Relaxed structures: Pmn21 Cu2HgSiS4(010) on I-42d CuGaS2(101)

2 cells of Cu2HgSiS4(010) on 3 of CuGaS2(101), with [001] along [11-1]; the film is strained by +3.0% and −4.4% in the plane and +1.3% along its normal. The learned potential PET-MAD placed the film on the substrate, for up to three pairs of terminations. DFT then relaxed up to 6 Å on each side of the interface, with the rest of the substrate held and the rest of the film rigid, and the same atoms of each slab alone.

The interface (62 Cu, 30 Ga, 16 Hg, 124 S and 16 Si atoms), relaxed in r2SCAN+rVV10:
248
Lattice="-2.6528 5.8653 0 -13.2638 -5.8653 0 0 0 64" pbc="T T F"
S -14.59 -0.834 7.722
S -9.284 -0.834 7.722
S -3.979 -0.834 7.722
S -11.998 -3.13 8.709
S -9.345 2.735 8.709
S -4.04 2.735 8.709
Ga -13.644 0.771 8.847
Ga -8.339 0.771 8.847
Ga -3.034 0.771 8.847
Ga -10.619 -1.472 9.401
Ga -5.313 -1.472 9.401
Ga -2.661 4.394 9.401
S -11.863 0.371 10.13
S -6.557 0.371 10.13
S -1.252 0.371 10.13
Cu -13.165 -3.69 10.59
Cu -10.512 2.175 10.59
Cu -5.207 2.175 10.59
S -14.603 -1.992 11.232
S -9.297 -1.992 11.232
S -6.644 3.873 11.232
Cu -13.297 -0.219 11.812
Cu -7.991 -0.219 11.812
Cu -2.686 -0.22 11.812
S -11.937 -4.296 12.424
S -9.284 1.569 12.424
S -3.979 1.569 12.424
Ga -10.611 -2.533 13.014
Ga -7.958 3.332 13.014
Ga -2.653 3.332 13.014
S -11.94 -0.767 13.605
S -6.634 -0.767 13.605
S -3.982 5.098 13.605
Ga -13.264 -4.866 14.197
Ga -10.611 0.999 14.197
Ga -5.306 0.999 14.197
S -9.285 -3.099 14.79
S -6.632 2.767 14.79
S -1.326 2.767 14.79
Cu -13.264 -1.333 15.38
Cu -7.958 -1.333 15.38
Cu -5.306 4.532 15.38
S -14.588 0.433 15.971
S -9.282 0.433 15.971
S -3.977 0.433 15.971
Cu -10.611 -3.666 16.562
Cu -7.958 2.199 16.562
Cu -2.653 2.199 16.562
S -11.937 -1.901 17.152
S -6.632 -1.901 17.152
S -3.979 3.964 17.152
Ga -10.611 -0.134 17.745
Ga -5.306 -0.134 17.745
Ga -2.653 5.732 17.745
S -11.94 1.633 18.337
S -6.634 1.633 18.337
S -1.329 1.633 18.337
Ga -13.264 -2.466 18.928
Ga -7.958 -2.466 18.928
Ga -5.306 3.399 18.928
S -14.59 -0.699 19.522
S -9.285 -0.699 19.522
S -3.979 -0.699 19.522
Cu -13.264 1.066 20.111
Cu -7.958 1.066 20.111
Cu -2.653 1.066 20.111
S -11.935 -3.033 20.703
S -9.282 2.832 20.703
S -3.977 2.832 20.703
Cu -10.611 -1.267 21.294
Cu -5.306 -1.267 21.294
Cu -2.653 4.599 21.294
S -11.937 0.499 21.884
S -6.632 0.499 21.884
S -1.326 0.499 21.884
Ga -13.264 -3.599 22.477
Ga -10.611 2.266 22.477
Ga -5.306 2.266 22.477
S -14.593 -1.833 23.069
S -9.287 -1.833 23.069
S -6.634 4.032 23.069
Ga -13.264 -0.067 23.66
Ga -7.958 -0.067 23.66
Ga -2.653 -0.067 23.66
S -11.937 -4.165 24.254
S -9.285 1.701 24.254
S -3.979 1.701 24.254
Cu -10.611 -2.4 24.843
Cu -7.958 3.466 24.843
Cu -2.653 3.466 24.843
S -6.56 -0.6 25.404
S -11.971 -0.673 25.461
S -4.004 5.229 25.451
Cu -13.282 -4.744 26.026
Cu -10.578 1.035 26.01
Cu -5.278 1.188 26.066
S -9.204 -3.01 26.491
S -1.379 2.884 26.616
S -6.605 2.966 26.622
Ga -7.854 -1.3 27.146
Ga -2.704 -1.087 27.245
Ga -13.295 -1.269 27.257
S -9.107 0.522 27.663
S -14.654 0.501 27.808
S -3.982 0.709 27.899
Ga -10.505 -3.656 28.241
Ga -7.823 2.261 28.419
Ga -2.678 2.556 28.476
S -11.8 -1.894 28.915
S -6.557 -1.828 28.976
Cu -10.752 0.044 28.958
S -4.128 4.279 29.123
Cu -5.548 0.168 29.379
Cu -0.39 0.458 29.369
S -12.058 1.453 29.985
Cu -7.995 -2.782 30.305
S -1.388 2.279 30.277
S -6.921 1.596 30.39
Cu -5.791 3.535 30.432
Cu -12.468 -3.201 30.635
Cu -5.46 0.819 32.045
S -4.383 -1.177 32.109
S -1.35 0.079 32.409
Cu -2.28 2.177 32.389
S -11.415 -3.902 32.515
S -8.16 -2.434 32.504
S -11.173 -0.038 32.747
Cu -12.191 -1.918 33.115
Cu -9.085 -0.501 33.129
S -4.406 2.574 33.085
Si -9.399 -4 33.276
Si -5.252 4.571 33.328
Hg -8.473 3.114 33.571
S -7.402 0.831 33.709
S -14.302 -2.229 33.752
Hg -15.251 0.083 33.892
Hg -10.604 -1.329 35.332
S -9.538 -3.697 35.407
S -2.953 -0.823 35.408
Hg -3.937 1.515 35.375
Si -13.998 -2.711 35.815
Si -7.292 0.237 35.768
S -6.443 -1.73 35.885
S -13.119 -4.635 36.086
Cu -13.564 0.883 36.682
Cu -10.287 2.334 36.678
Cu -6.98 3.769 36.728
Cu -3.727 5.229 36.687
S -12.765 -1.255 36.784
S -9.197 0.309 36.761
S -6.116 1.661 36.818
S -2.61 3.239 36.816
S -11.181 -4.084 38.81
S -8.163 -2.747 38.801
S -4.549 -1.151 38.81
S -1.531 0.186 38.801
Cu -12.286 -2.073 38.899
Cu -8.95 -0.595 38.894
Cu -5.654 0.86 38.899
Cu -2.318 2.338 38.894
S -11.079 -0.286 39.698
S -4.448 2.646 39.698
Si -11.968 1.659 39.851
Si -5.336 4.591 39.851
Hg -15.244 0.072 40.112
Hg -8.612 3.005 40.112
S -14.184 -2.229 40.17
S -7.552 0.704 40.17
S -9.543 -3.699 41.927
S -2.911 -0.766 41.927
Hg -10.604 -1.392 41.991
Hg -3.972 1.541 41.991
Si -13.96 -2.739 42.246
Si -7.328 0.193 42.246
S -13.074 -4.683 42.402
S -6.442 -1.751 42.402
Cu -13.594 0.874 43.203
Cu -10.297 2.326 43.197
Cu -6.962 3.807 43.203
Cu -3.665 5.258 43.197
S -12.808 -1.281 43.297
S -9.191 0.316 43.29
S -6.176 1.652 43.297
S -2.559 3.248 43.29
S -11.181 -4.084 45.312
S -8.163 -2.747 45.302
S -4.549 -1.151 45.312
S -1.531 0.186 45.302
Cu -12.286 -2.073 45.401
Cu -8.95 -0.595 45.396
Cu -5.654 0.86 45.401
Cu -2.318 2.338 45.396
S -11.079 -0.286 46.2
S -4.448 2.646 46.2
Si -11.968 1.659 46.352
Si -5.336 4.591 46.352
Hg -15.244 0.072 46.614
Hg -8.612 3.005 46.614
S -14.184 -2.229 46.672
S -7.552 0.704 46.672
S -9.543 -3.699 48.428
S -2.911 -0.766 48.428
Hg -10.604 -1.392 48.492
Hg -3.972 1.541 48.492
Si -13.96 -2.739 48.748
Si -7.328 0.193 48.748
S -13.074 -4.683 48.903
S -6.442 -1.751 48.903
Cu -13.594 0.874 49.705
Cu -10.297 2.326 49.699
Cu -6.962 3.807 49.705
Cu -3.665 5.258 49.699
S -12.808 -1.281 49.798
S -9.191 0.316 49.792
S -6.176 1.652 49.798
S -2.559 3.248 49.792
S -11.23 -4.106 51.802
S -8.122 -2.724 51.794
S -4.598 -1.174 51.802
S -1.49 0.209 51.794
Cu -12.3 -2.08 51.909
Cu -8.938 -0.586 51.899
Cu -5.668 0.853 51.909
Cu -2.306 2.347 51.899
S -11.094 -0.267 52.639
S -4.462 2.666 52.639
Si -11.979 1.675 52.77
Si -5.347 4.608 52.77
S -14.172 -2.267 53.196
S -7.54 0.666 53.196
Hg -15.239 0.062 53.25
Hg -8.607 2.994 53.25
S -9.577 -3.62 54.82
S -2.945 -0.687 54.82
Hg -10.652 -1.303 54.997
Hg -4.021 1.629 54.997
Si -13.995 -2.677 55.325
Si -7.363 0.256 55.325
Cu -13.653 0.683 55.526
Cu -10.115 2.229 55.528
Cu -7.021 3.616 55.526
Cu -3.483 5.161 55.528
S -13.12 -4.601 55.752
S -6.488 -1.669 55.752
S -12.82 -1.213 56.302
S -9.238 0.352 56.302
S -6.188 1.72 56.302
S -2.606 3.285 56.302

The strained slab of Pmn21 Cu2HgSiS4(010) alone (32 Cu, 16 Hg, 64 S and 16 Si atoms), relaxed in r2SCAN+rVV10:
128
Lattice="-2.6528 5.8653 0 -13.2638 -5.8653 0 0 0 38.4" pbc="T T F"
S -11.225 -4.029 7.195
S -8.169 -2.661 7.198
S -4.593 -1.096 7.195
S -1.538 0.272 7.198
S -11.13 -0.179 7.771
S -4.498 2.754 7.771
Cu -12.105 -2.143 7.959
Cu -9.016 -0.759 7.959
Cu -5.474 0.789 7.959
Cu -2.384 2.174 7.959
Si -9.358 -4.103 8.193
Si -2.726 -1.17 8.193
Hg -15.288 0.189 8.511
Hg -8.656 3.122 8.511
S -14.223 -2.127 8.669
S -7.591 0.806 8.669
Hg -10.603 -1.368 10.246
Hg -3.971 1.565 10.246
S -9.539 -3.704 10.315
S -2.907 -0.771 10.315
Si -13.97 -2.701 10.72
Si -7.338 0.231 10.72
S -13.089 -4.644 10.848
S -6.457 -1.711 10.848
Cu -13.583 0.89 11.601
Cu -10.307 2.33 11.591
Cu -6.952 3.823 11.601
Cu -3.675 5.263 11.591
S -12.761 -1.245 11.702
S -9.235 0.31 11.697
S -6.13 1.687 11.702
S -2.603 3.242 11.697
S -11.188 -4.068 13.712
S -8.17 -2.731 13.703
S -4.556 -1.135 13.712
S -1.538 0.202 13.703
Cu -12.293 -2.057 13.802
Cu -8.957 -0.579 13.796
Cu -5.662 0.876 13.802
Cu -2.325 2.354 13.796
S -11.087 -0.27 14.6
S -4.455 2.662 14.6
Si -11.975 1.674 14.753
Si -5.343 4.607 14.753
Hg -15.251 0.088 15.014
Hg -8.619 3.021 15.014
S -14.191 -2.213 15.072
S -7.559 0.719 15.072
S -9.55 -3.683 16.829
S -2.918 -0.75 16.829
Hg -10.611 -1.376 16.893
Hg -3.979 1.557 16.893
Si -13.967 -2.723 17.148
Si -7.335 0.209 17.148
S -13.081 -4.667 17.304
S -6.449 -1.735 17.304
Cu -13.601 0.89 18.105
Cu -10.304 2.342 18.099
Cu -6.969 3.823 18.105
Cu -3.672 5.274 18.099
S -12.815 -1.265 18.199
S -9.198 0.332 18.192
S -6.183 1.667 18.199
S -2.566 3.264 18.192
S -11.188 -4.068 20.214
S -8.17 -2.731 20.204
S -4.556 -1.135 20.214
S -1.538 0.202 20.204
Cu -12.293 -2.057 20.303
Cu -8.957 -0.579 20.298
Cu -5.662 0.876 20.303
Cu -2.325 2.354 20.298
S -11.087 -0.27 21.102
S -4.455 2.662 21.102
Si -11.975 1.674 21.254
Si -5.343 4.607 21.254
Hg -15.251 0.088 21.516
Hg -8.619 3.021 21.516
S -14.191 -2.213 21.574
S -7.559 0.719 21.574
S -9.55 -3.683 23.331
S -2.918 -0.75 23.331
Hg -10.611 -1.376 23.395
Hg -3.979 1.557 23.395
Si -13.967 -2.723 23.65
Si -7.335 0.209 23.65
S -13.081 -4.667 23.805
S -6.449 -1.735 23.805
Cu -13.601 0.89 24.607
Cu -10.304 2.342 24.601
Cu -6.969 3.823 24.607
Cu -3.672 5.274 24.601
S -12.815 -1.265 24.7
S -9.198 0.332 24.694
S -6.183 1.667 24.7
S -2.566 3.264 24.694
S -11.237 -4.09 26.704
S -8.129 -2.708 26.696
S -4.605 -1.158 26.704
S -1.497 0.225 26.696
Cu -12.307 -2.064 26.811
Cu -8.945 -0.57 26.801
Cu -5.675 0.868 26.811
Cu -2.313 2.363 26.801
S -11.101 -0.251 27.541
S -4.469 2.682 27.541
Si -11.986 1.691 27.673
Si -5.354 4.624 27.673
S -14.179 -2.251 28.098
S -7.548 0.682 28.098
Hg -15.246 0.077 28.152
Hg -8.614 3.01 28.152
S -9.584 -3.604 29.722
S -2.952 -0.671 29.722
Hg -10.659 -1.287 29.899
Hg -4.028 1.645 29.899
Si -14.002 -2.661 30.227
Si -7.37 0.271 30.227
Cu -13.66 0.699 30.428
Cu -10.122 2.245 30.43
Cu -7.028 3.631 30.428
Cu -3.49 5.177 30.43
S -13.127 -4.586 30.654
S -6.495 -1.653 30.654
S -12.827 -1.197 31.204
S -9.245 0.368 31.204
S -6.195 1.736 31.204
S -2.613 3.301 31.204

The interface (62 Cu, 30 Ga, 16 Hg, 124 S and 16 Si atoms), relaxed in r2SCAN+rVV10:
248
Lattice="-2.6528 5.8653 0 -13.2638 -5.8653 0 0 0 64" pbc="T T F"
S -12.258 1.563 7.573
S -6.952 1.563 7.573
S -1.647 1.563 7.573
Cu -13.337 -5.598 8.127
Cu -10.684 0.267 8.127
Cu -5.378 0.267 8.127
Cu -13.569 -3.011 8.78
Cu -8.263 -3.011 8.78
Cu -5.611 2.854 8.78
S -14.495 -0.915 9.079
S -9.19 -0.915 9.079
S -3.884 -0.915 9.079
Ga -13.179 0.956 9.53
Ga -7.873 0.956 9.53
Ga -2.568 0.956 9.53
S -11.903 -3.18 10.236
S -9.251 2.685 10.236
S -3.945 2.685 10.236
Ga -10.619 -1.379 10.825
Ga -5.313 -1.379 10.825
Ga -2.66 4.486 10.825
S -11.946 0.38 11.41
S -6.64 0.38 11.41
S -1.335 0.38 11.41
Cu -13.263 -3.727 11.987
Cu -10.61 2.138 11.987
Cu -5.305 2.138 11.987
S -14.588 -1.967 12.587
S -9.282 -1.967 12.587
S -6.629 3.899 12.587
Cu -13.264 -0.2 13.178
Cu -7.958 -0.2 13.178
Cu -2.653 -0.2 13.178
S -11.937 -4.301 13.767
S -9.285 1.565 13.767
S -3.979 1.565 13.767
Ga -10.611 -2.533 14.361
Ga -7.958 3.332 14.361
Ga -2.653 3.332 14.361
S -11.94 -0.767 14.953
S -6.634 -0.767 14.953
S -3.982 5.098 14.953
Ga -13.264 -4.866 15.544
Ga -10.611 0.999 15.544
Ga -5.306 0.999 15.544
S -9.285 -3.099 16.138
S -6.632 2.767 16.138
S -1.326 2.767 16.138
Cu -13.264 -1.333 16.727
Cu -7.958 -1.333 16.727
Cu -5.306 4.532 16.727
S -14.588 0.433 17.319
S -9.282 0.433 17.319
S -3.977 0.433 17.319
Cu -10.611 -3.666 17.91
Cu -7.958 2.199 17.91
Cu -2.653 2.199 17.91
S -11.937 -1.901 18.499
S -6.632 -1.901 18.499
S -3.979 3.964 18.499
Ga -10.611 -0.134 19.093
Ga -5.306 -0.134 19.093
Ga -2.653 5.732 19.093
S -11.94 1.633 19.684
S -6.634 1.633 19.684
S -1.329 1.633 19.684
Ga -13.264 -2.466 20.276
Ga -7.958 -2.466 20.276
Ga -5.306 3.399 20.276
S -14.59 -0.699 20.87
S -9.285 -0.699 20.87
S -3.979 -0.699 20.87
Cu -13.264 1.066 21.459
Cu -7.958 1.066 21.459
Cu -2.653 1.066 21.459
S -11.935 -3.033 22.05
S -9.282 2.832 22.05
S -3.977 2.832 22.05
Cu -10.611 -1.267 22.642
Cu -5.306 -1.267 22.642
Cu -2.653 4.599 22.642
S -11.937 0.499 23.231
S -6.632 0.499 23.231
S -1.326 0.499 23.231
Ga -13.264 -3.599 23.825
Ga -10.611 2.266 23.825
Ga -5.306 2.266 23.825
S -14.593 -1.833 24.416
S -9.287 -1.833 24.416
S -6.634 4.032 24.416
Ga -13.241 -0.083 24.997
Ga -7.925 -0.08 25.03
Ga -2.676 -0.05 24.981
S -11.926 -4.193 25.59
S -9.232 1.704 25.589
S -4.014 1.698 25.622
Cu -10.588 -2.44 26.203
Cu -2.676 3.476 26.209
Cu -7.918 3.471 26.259
S -11.896 -0.642 26.743
S -4.04 5.236 26.746
S -6.588 -0.598 26.831
Cu -13.184 -4.851 27.393
Cu -10.434 1.005 27.403
Cu -5.304 1.214 27.488
S -9.077 -3.014 27.808
S -14.497 -3.03 27.854
S -6.671 2.95 28.134
Ga -13.23 -1.197 28.525
Ga -7.936 -1.154 28.609
Ga -2.721 -1.044 28.584
Ga -10.873 -3.465 29.004
Ga -3.042 2.603 29.125
S -14.569 0.478 29.221
S -9.296 0.501 29.299
S -4.057 0.64 29.345
Ga -8.067 2.317 29.873
S -11.842 -1.884 30.119
S -3.795 4.408 30.092
S -6.872 -1.93 30.454
Cu -6.587 -0.598 32.245
S -7.406 1.507 32.196
S -14.048 -1.449 32.505
S -10.956 -0.068 32.521
S -4.281 2.681 32.649
S -11.035 -3.929 33.016
Cu -13.156 -3.365 33.173
Cu -10.032 -1.976 33.197
S -4.519 -1.093 33.167
Cu -3.42 0.773 33.284
Si -6.212 2.864 33.417
Si -12.842 -0.01 33.488
Hg -9.677 1.685 33.729
S -7.898 -1.84 33.84
Hg -2.925 4.478 33.815
S -1.298 0.915 33.902
Hg -11.6 -2.751 35.476
Hg -4.947 0.127 35.539
S -6.131 2.386 35.526
S -12.681 -0.427 35.602
Si -8.226 -1.391 35.911
S -9.137 0.54 36.021
Si -1.586 1.466 35.962
S -2.503 3.384 36.134
Cu -14.582 -0.629 36.827
Cu -11.263 0.859 36.843
Cu -4.696 3.674 36.793
S -12.953 -4.451 36.931
S -9.428 -2.862 36.901
S -6.358 -1.508 36.94
S -2.768 -0.012 36.949
Cu -7.974 2.334 36.858
S -14.041 -1.418 38.936
S -11.022 -0.081 38.945
S -7.409 1.515 38.936
S -4.391 2.852 38.945
Cu -13.253 -3.57 39.029
Cu -9.917 -2.092 39.034
Cu -6.621 -0.638 39.029
Cu -3.285 0.84 39.034
S -11.124 -3.878 39.833
S -4.492 -0.946 39.833
Si -12.889 0.042 39.986
Si -6.257 2.974 39.986
Hg -9.613 1.628 40.247
Hg -2.981 4.561 40.247
S -8.02 -1.936 40.305
S -1.388 0.997 40.305
Hg -11.599 -2.773 42.126
S -12.661 -0.466 42.062
Hg -4.968 0.16 42.126
S -6.029 2.466 42.062
Si -8.243 -1.426 42.381
Si -1.612 1.507 42.381
S -9.13 0.518 42.536
S -2.498 3.451 42.536
Cu -14.56 -0.625 43.332
Cu -11.262 0.826 43.338
Cu -7.928 2.308 43.332
Cu -4.63 3.759 43.338
S -13.013 -4.481 43.425
S -9.395 -2.884 43.431
S -6.381 -1.548 43.425
S -2.763 0.049 43.431
S -14.041 -1.418 45.437
S -11.022 -0.081 45.446
S -7.409 1.515 45.437
S -4.391 2.852 45.446
Cu -13.253 -3.57 45.53
Cu -9.917 -2.092 45.536
Cu -6.621 -0.638 45.53
Cu -3.285 0.84 45.536
S -11.124 -3.878 46.334
S -4.492 -0.946 46.334
Si -12.889 0.042 46.487
Si -6.257 2.974 46.487
Hg -9.613 1.628 46.748
Hg -2.981 4.561 46.748
S -8.02 -1.936 46.806
S -1.388 0.997 46.806
Hg -11.599 -2.773 48.627
S -12.661 -0.466 48.563
Hg -4.968 0.16 48.627
S -6.029 2.466 48.563
Si -8.243 -1.426 48.882
Si -1.612 1.507 48.882
S -9.13 0.518 49.038
S -2.498 3.451 49.038
Cu -14.56 -0.625 49.833
Cu -11.262 0.826 49.839
Cu -7.928 2.308 49.833
Cu -4.63 3.759 49.839
S -13.013 -4.481 49.927
S -9.395 -2.884 49.933
S -6.381 -1.548 49.927
S -2.763 0.049 49.933
S -14.082 -1.441 51.928
S -10.973 -0.059 51.937
S -7.45 1.491 51.928
S -4.341 2.874 51.937
Cu -13.265 -3.579 52.034
Cu -9.904 -2.085 52.043
Cu -6.634 -0.647 52.034
Cu -3.272 0.848 52.043
S -11.11 -3.898 52.773
S -4.478 -0.965 52.773
Si -12.877 0.025 52.905
Si -6.245 2.958 52.905
S -8.031 -1.898 53.331
S -1.399 1.035 53.331
Hg -9.617 1.639 53.385
Hg -2.985 4.571 53.385
S -12.627 -0.545 54.955
S -5.995 2.388 54.955
Hg -11.551 -2.862 55.131
Hg -4.919 0.071 55.131
Si -8.209 -1.488 55.46
Si -1.577 1.445 55.46
Cu -14.741 -0.528 55.662
Cu -11.203 1.018 55.661
Cu -8.109 2.404 55.662
Cu -4.571 3.95 55.661
S -9.084 0.437 55.887
S -2.452 3.369 55.887
S -12.966 -4.517 56.437
S -9.384 -2.952 56.436
S -6.334 -1.584 56.437
S -2.752 -0.019 56.436
